Relaxed structures: Rb3TaSe2Po2

Films of Rb3TaSe2Po2 with (110) faces were cut to different thicknesses. Each has the bulk's composition, and bare surfaces. Indices refer to the conventional cell of the ordered crystal (Fmm2). The in-plane lattice was held at the bulk's, and all atoms relaxed.

Rb3TaSe2Po2 (Fmm2), relaxed in LDA (SIESTA):
{"group": "Fmm2", "cell": {"a": 11.116, "b": 12.452, "c": 8.619}, "sites": [["Po", "8c", 0, 0.1808, 0.3455], ["Rb", "4a", 0, 0, 0.0022], ["Rb", "8b", 0.25, 0.25, 0.0941], ["Se", "8d", 0.1731, 0, 0.6814], ["Ta", "4a", 0, 0, 0.5213]]}

The (110) surface of Rb3TaSe2Po2 (Fmm2), 8.5 Å film, relaxed in HSE06 (our DFT code):
16
Lattice="8.7255 0 0 0 9.0413 0 0 0 20.2557" pbc="T T F"
Po 3.268 7.505 6.437
Se 5.896 1.646 6.603
Rb 0.366 0.88 7.542
Ta 4.723 0.142 7.98
Rb 0.551 5.682 8.195
Rb 4.802 4.456 8.407
Se 3.268 1.425 9.378
Po 6.547 7.79 9.541
Po 8.043 3.269 10.715
Se 2.596 5.946 10.878
Rb 1.062 8.976 11.849
Rb 5.313 1.161 12.06
Ta 1.141 4.662 12.276
Rb 5.497 5.401 12.713
Se 8.693 6.166 13.653
Po 2.596 2.984 13.818

The (110) surface of Rb3TaSe2Po2 (Fmm2), 8.5 Å film, relaxed in PBEsol (our DFT code):
16
Lattice="8.5451 0 0 0 8.8388 0 0 0 20.2557" pbc="T T F"
Po 3.218 7.34 6.529
Se 5.85 1.653 6.717
Rb 0.418 0.842 7.654
Ta 4.669 0.152 8.093
Rb 0.499 5.483 8.104
Rb 4.712 4.372 8.46
Se 3.229 1.444 9.497
Po 6.475 7.579 9.637
Po 7.812 3.159 10.619
Se 2.514 5.863 10.759
Rb 1.031 8.791 11.796
Rb 5.243 1.064 12.152
Ta 1.073 4.571 12.163
Rb 5.325 5.262 12.602
Se 8.438 6.073 13.538
Po 2.525 2.92 13.727

The (110) surface of Rb3TaSe2Po2 (Fmm2), 8.5 Å film, relaxed in r2SCAN (our DFT code):
16
Lattice="8.6636 0 0 0 9.0084 0 0 0 20.2557" pbc="T T F"
Po 3.271 7.49 6.486
Se 5.909 1.669 6.665
Rb 0.42 0.887 7.601
Ta 4.734 0.153 8.037
Rb 0.51 5.6 8.095
Rb 4.778 4.444 8.453
Se 3.289 1.433 9.455
Po 6.551 7.743 9.586
Po 7.935 3.239 10.669
Se 2.533 5.937 10.801
Rb 1.045 8.948 11.803
Rb 5.312 1.096 12.161
Ta 1.088 4.657 12.219
Rb 5.403 5.391 12.655
Se 8.577 6.173 13.591
Po 2.551 2.986 13.77

The (110) surface of Rb3TaSe2Po2 (Fmm2), 8.5 Å film, relaxed in LDA (SIESTA):
16
Lattice="8.3463 0 0 0 8.6184 0 0 0 20.2557" pbc="T T F"
Po 3.16 7.15 6.607
Se 5.783 1.653 6.814
Rb 0.464 0.8 7.75
Rb 0.455 5.279 8.037
Ta 4.601 0.157 8.18
Rb 4.61 4.301 8.5
Se 3.185 1.452 9.593
Po 6.39 7.353 9.704
Po 7.566 3.044 10.552
Se 2.424 5.761 10.663
Rb 0.999 8.61 11.755
Ta 1.008 4.466 12.075
Rb 5.154 0.969 12.219
Rb 5.145 5.109 12.505
Se 8.172 5.962 13.441
Po 2.449 2.841 13.649

The (110) surface of Rb3TaSe2Po2 (Fmm2), 12.7 Å film, relaxed in HSE06 (our DFT code):
24
Lattice="8.7255 0 0 0 9.0413 0 0 0 24.4998" pbc="T T F"
Po 3.168 7.566 6.451
Se 5.868 1.663 6.624
Rb 0.349 0.846 7.676
Ta 4.678 0.162 7.995
Rb 0.424 5.618 8.068
Rb 4.664 4.451 8.282
Se 3.294 1.428 9.471
Po 6.515 7.74 9.455
Po 8.043 3.181 10.685
Se 2.302 6.054 10.834
Rb 5.363 0.982 12.25
Ta 1.001 4.667 12.25
Rb 5.363 5.522 12.25
Rb 1.001 9.029 12.25
Se 8.425 6.054 13.666
Po 2.684 3.181 13.815
Se 7.433 1.428 15.028
Po 4.212 7.74 15.045
Rb 6.063 4.451 16.218
Rb 1.577 5.618 16.432
Ta 6.049 0.162 16.505
Rb 1.653 0.846 16.824
Se 4.859 1.663 17.875
Po 7.559 7.566 18.048

The (110) surface of Rb3TaSe2Po2 (Fmm2), 12.7 Å film, relaxed in PBEsol (our DFT code):
24
Lattice="8.5451 0 0 0 8.8388 0 0 0 24.4998" pbc="T T F"
Po 3.122 7.369 6.553
Se 5.787 1.682 6.745
Rb 0.371 0.818 7.748
Ta 4.604 0.168 8.11
Rb 0.415 5.422 8.094
Rb 4.58 4.373 8.417
Se 3.198 1.43 9.573
Po 6.445 7.561 9.561
Po 7.846 3.082 10.686
Se 2.269 5.956 10.822
Rb 5.253 0.952 12.25
Ta 0.98 4.568 12.25
Rb 5.253 5.361 12.25
Rb 0.98 8.831 12.25
Se 8.236 5.956 13.678
Po 2.659 3.082 13.814
Se 7.307 1.43 14.927
Po 4.061 7.561 14.939
Rb 5.925 4.373 16.083
Ta 5.902 0.168 16.39
Rb 1.545 5.422 16.406
Rb 1.589 0.818 16.752
Se 4.718 1.682 17.755
Po 7.383 7.369 17.947

The (110) surface of Rb3TaSe2Po2 (Fmm2), 12.7 Å film, relaxed in r2SCAN (our DFT code):
24
Lattice="8.6636 0 0 0 9.0084 0 0 0 24.4998" pbc="T T F"
Po 3.183 7.529 6.49
Se 5.86 1.695 6.685
Rb 0.379 0.848 7.701
Ta 4.675 0.17 8.044
Rb 0.415 5.541 8.032
Rb 4.641 4.447 8.38
Se 3.268 1.425 9.52
Po 6.519 7.718 9.505
Po 7.967 3.161 10.688
Se 2.285 6.041 10.815
Rb 5.325 0.983 12.25
Ta 0.994 4.654 12.25
Rb 5.325 5.484 12.25
Rb 0.994 8.993 12.25
Se 8.366 6.041 13.685
Po 2.683 3.161 13.812
Se 7.383 1.425 14.98
Po 4.132 7.718 14.995
Rb 6.01 4.447 16.12
Ta 5.976 0.17 16.455
Rb 1.572 5.541 16.467
Rb 1.608 0.848 16.799
Se 4.791 1.695 17.815
Po 7.468 7.529 18.01

The (110) surface of Rb3TaSe2Po2 (Fmm2), 12.7 Å film, relaxed in LDA (SIESTA):
24
Lattice="8.3463 0 0 0 8.6184 0 0 0 24.4998" pbc="T T F"
Po 3.079 7.154 6.658
Se 5.694 1.695 6.884
Rb 0.4 0.787 7.827
Rb 0.415 5.224 8.117
Ta 4.522 0.167 8.227
Rb 4.493 4.296 8.568
Se 3.103 1.417 9.678
Po 6.37 7.359 9.661
Po 7.635 2.984 10.687
Se 2.229 5.845 10.814
Rb 0.957 0.016 12.25
Rb 5.13 0.904 12.25
Ta 0.957 4.457 12.25
Rb 5.13 5.204 12.25
Se 8.031 5.845 13.686
Po 2.626 2.984 13.813
Se 7.157 1.417 14.821
Po 3.89 7.359 14.839
Rb 5.767 4.296 15.931
Ta 5.738 0.167 16.272
Rb 1.5 5.224 16.383
Rb 1.515 0.787 16.673
Se 4.567 1.695 17.616
Po 7.181 7.154 17.842

The (110) surface of Rb3TaSe2Po2 (Fmm2), 17.0 Å film, relaxed in HSE06 (our DFT code):
32
Lattice="8.7255 0 0 0 9.0413 0 0 0 28.7439" pbc="T T F"
Po 3.485 7.544 6.387
Se 6.162 1.656 6.545
Rb 0.641 0.86 7.525
Ta 4.985 0.152 7.924
Rb 0.688 5.598 7.938
Rb 4.998 4.45 8.279
Se 3.582 1.429 9.378
Po 6.813 7.754 9.419
Po 8.211 3.221 10.589
Se 2.655 5.936 10.658
Rb 1.376 9.011 11.762
Ta 1.221 4.714 12.103
Rb 5.573 0.928 12.237
Rb 5.6 5.421 12.392
Se 0.011 6.262 13.422
Po 2.757 3.155 13.729
Po 4.108 7.676 15.015
Se 6.853 1.742 15.322
Rb 1.265 0.9 16.352
Rb 1.292 5.448 16.506
Ta 5.643 0.193 16.641
Rb 5.489 4.491 16.981
Se 4.21 1.415 18.086
Po 7.379 7.742 18.155
Po 0.052 3.234 19.325
Se 3.283 5.95 19.366
Rb 1.866 8.971 20.465
Rb 6.177 1.077 20.806
Ta 1.879 4.673 20.82
Rb 6.224 5.38 21.219
Se 0.702 6.177 22.199
Po 3.38 3.023 22.357

The (110) surface of Rb3TaSe2Po2 (Fmm2), 17.0 Å film, relaxed in PBEsol (our DFT code):
32
Lattice="8.5451 0 0 0 8.8388 0 0 0 28.7439" pbc="T T F"
Po 3.475 7.354 6.539
Se 6.143 1.657 6.703
Rb 0.716 0.829 7.671
Rb 0.723 5.42 8.016
Ta 4.962 0.158 8.085
Rb 4.969 4.372 8.406
Se 3.554 1.454 9.52
Po 6.775 7.56 9.581
Po 8.061 3.116 10.624
Se 2.681 5.839 10.686
Rb 1.405 8.828 11.82
Ta 1.242 4.618 12.13
Rb 5.5 0.874 12.3
Rb 5.523 5.244 12.451
Se 0.028 6.179 13.433
Po 2.756 3.067 13.778
Po 3.967 7.486 14.966
Se 6.695 1.76 15.311
Rb 1.2 0.825 16.293
Rb 1.223 5.293 16.443
Ta 5.481 0.198 16.614
Rb 5.318 4.409 16.924
Se 4.042 1.419 18.058
Po 7.207 7.536 18.12
Po 8.492 3.14 19.163
Se 3.168 5.873 19.224
Rb 1.753 8.792 20.338
Rb 5.999 1 20.728
Ta 1.761 4.578 20.659
Rb 6.006 5.248 21.073
Se 0.58 6.076 22.041
Po 3.247 2.934 22.205

The (110) surface of Rb3TaSe2Po2 (Fmm2), 17.0 Å film, relaxed in r2SCAN (our DFT code):
32
Lattice="8.6636 0 0 0 9.0084 0 0 0 28.7439" pbc="T T F"
Po 3.49 7.512 6.424
Se 6.159 1.678 6.599
Rb 0.672 0.857 7.571
Rb 0.691 5.54 7.925
Ta 4.982 0.159 7.972
Rb 4.98 4.445 8.338
Se 3.569 1.436 9.427
Po 6.807 7.719 9.468
Po 8.145 3.194 10.602
Se 2.64 5.931 10.662
Rb 1.372 8.987 11.802
Ta 1.211 4.704 12.116
Rb 5.541 0.909 12.255
Rb 5.557 5.377 12.405
Se 8.658 6.254 13.439
Po 2.75 3.143 13.748
Po 4.065 7.647 14.996
Se 6.821 1.75 15.305
Rb 1.258 0.873 16.339
Rb 1.275 5.414 16.489
Ta 5.605 0.199 16.628
Rb 5.444 4.483 16.942
Se 4.176 1.427 18.082
Po 7.335 7.699 18.141
Po 0.009 3.215 19.276
Se 3.247 5.94 19.317
Rb 1.835 8.949 20.406
Rb 6.124 1.036 20.819
Ta 1.834 4.664 20.772
Rb 6.144 5.361 21.173
Se 0.657 6.182 22.145
Po 3.326 3.007 22.32

The (110) surface of Rb3TaSe2Po2 (Fmm2), 17.0 Å film, relaxed in LDA (SIESTA):
32
Lattice="8.3463 0 0 0 8.6184 0 0 0 28.7439" pbc="T T F"
Po 3.41 7.149 6.693
Se 6.053 1.658 6.885
Rb 0.737 0.788 7.843
Rb 0.696 5.222 8.081
Ta 4.873 0.156 8.25
Rb 4.863 4.294 8.563
Se 3.471 1.45 9.68
Po 6.675 7.337 9.73
Po 7.836 3.01 10.671
Se 2.611 5.747 10.729
Rb 1.356 0.03 11.91
Ta 1.195 4.513 12.172
Rb 5.387 0.814 12.364
Rb 5.373 5.081 12.483
Se 8.326 6.064 13.477
Po 2.712 2.974 13.808
Po 3.855 7.283 14.936
Se 6.586 1.755 15.267
Rb 1.194 0.772 16.261
Rb 1.179 5.124 16.379
Ta 5.371 0.204 16.572
Rb 5.21 4.339 16.833
Se 3.955 1.438 18.015
Po 7.077 7.319 18.073
Po 8.238 3.028 19.014
Se 3.095 5.759 19.064
Rb 1.703 8.604 20.181
Ta 1.693 4.465 20.494
Rb 5.87 0.913 20.662
Rb 5.829 5.097 20.901
Se 0.513 5.967 21.859
Po 3.156 2.84 22.051

The (110) surface of Rb3TaSe2Po2 (Fmm2), 21.2 Å film, relaxed in HSE06 (our DFT code):
40
Lattice="8.7255 0 0 0 9.0413 0 0 0 32.988" pbc="T T F"
Po 3.225 7.536 6.339
Se 5.902 1.652 6.521
Rb 0.388 0.849 7.521
Ta 4.725 0.137 7.886
Rb 0.471 5.606 7.952
Rb 4.721 4.433 8.221
Se 3.327 1.402 9.352
Po 6.568 7.736 9.36
Po 8.061 3.207 10.584
Se 2.404 6.016 10.688
Rb 1.09 9.016 11.94
Rb 5.394 0.962 12.147
Ta 1.062 4.686 12.122
Rb 5.442 5.496 12.237
Se 8.548 6.126 13.538
Po 2.708 3.154 13.67
Po 4.175 7.716 14.986
Se 7.148 1.593 15.059
Ta 5.864 0.211 16.494
Rb 1.501 0.908 16.494
Rb 5.864 4.499 16.494
Rb 1.501 5.449 16.494
Se 4.58 1.593 17.929
Po 7.553 7.716 18.002
Po 0.294 3.154 19.318
Se 3.18 6.126 19.45
Rb 6.334 0.962 20.841
Rb 6.286 5.496 20.751
Ta 1.94 4.686 20.866
Rb 1.912 9.016 21.048
Se 0.598 6.016 22.3
Po 3.667 3.207 22.404
Se 8.401 1.402 23.636
Po 5.16 7.736 23.628
Rb 7.007 4.433 24.767
Rb 2.532 5.606 25.036
Ta 7.003 0.137 25.102
Rb 2.614 0.849 25.467
Se 5.826 1.652 26.467
Po 8.503 7.536 26.649

The (110) surface of Rb3TaSe2Po2 (Fmm2), 21.2 Å film, relaxed in PBEsol (our DFT code):
40
Lattice="8.5451 0 0 0 8.8388 0 0 0 32.988" pbc="T T F"
Po 3.195 7.347 6.547
Se 5.846 1.67 6.74
Rb 0.428 0.813 7.713
Ta 4.667 0.151 8.104
Rb 0.471 5.419 8.067
Rb 4.65 4.356 8.445
Se 3.247 1.406 9.56
Po 6.504 7.548 9.572
Po 7.868 3.109 10.668
Se 2.365 5.937 10.777
Rb 1.036 8.83 12.075
Ta 1.029 4.592 12.209
Rb 5.284 0.91 12.256
Rb 5.32 5.319 12.334
Se 8.334 6.017 13.638
Po 2.676 3.061 13.75
Po 4.06 7.524 14.993
Se 7.032 1.602 15.063
Ta 5.743 0.219 16.494
Rb 1.47 0.85 16.494
Rb 5.743 4.427 16.494
Rb 1.47 5.28 16.494
Se 4.453 1.602 17.925
Po 7.425 7.524 17.995
Po 0.264 3.061 19.238
Se 3.151 6.017 19.35
Rb 6.201 0.91 20.732
Rb 6.165 5.319 20.654
Ta 1.911 4.592 20.779
Rb 1.905 8.83 20.913
Se 0.575 5.937 22.211
Po 3.617 3.109 22.32
Se 8.238 1.406 23.428
Po 4.981 7.548 23.416
Rb 6.835 4.356 24.543
Ta 6.818 0.151 24.884
Rb 2.469 5.419 24.921
Rb 2.513 0.813 25.275
Se 5.639 1.67 26.248
Po 8.29 7.347 26.441

The (110) surface of Rb3TaSe2Po2 (Fmm2), 21.2 Å film, relaxed in r2SCAN (our DFT code):
40
Lattice="8.6636 0 0 0 9.0084 0 0 0 32.988" pbc="T T F"
Po 3.244 7.504 6.414
Se 5.9 1.682 6.617
Rb 0.422 0.842 7.595
Ta 4.725 0.149 7.974
Rb 0.469 5.539 7.953
Rb 4.702 4.43 8.346
Se 3.306 1.4 9.443
Po 6.57 7.705 9.446
Po 7.985 3.182 10.616
Se 2.371 6.016 10.717
Rb 1.06 8.99 12.01
Rb 5.355 0.942 12.193
Ta 1.037 4.675 12.16
Rb 5.387 5.447 12.274
Se 8.455 6.107 13.587
Po 2.695 3.14 13.7
Po 4.133 7.686 14.987
Se 7.113 1.606 15.058
Ta 5.822 0.22 16.494
Rb 1.49 0.888 16.494
Rb 5.822 4.503 16.494
Rb 1.49 5.41 16.494
Se 4.532 1.606 17.93
Po 7.511 7.686 18.001
Po 0.286 3.14 19.287
Se 3.19 6.107 19.401
Rb 6.257 5.447 20.714
Rb 6.289 0.942 20.795
Ta 1.944 4.675 20.828
Rb 1.921 8.99 20.978
Se 0.609 6.016 22.271
Po 3.659 3.182 22.372
Se 8.338 1.4 23.545
Po 5.074 7.705 23.542
Rb 6.942 4.43 24.642
Ta 6.92 0.149 25.014
Rb 2.512 5.539 25.035
Rb 2.559 0.842 25.393
Se 5.745 1.682 26.371
Po 8.401 7.504 26.574
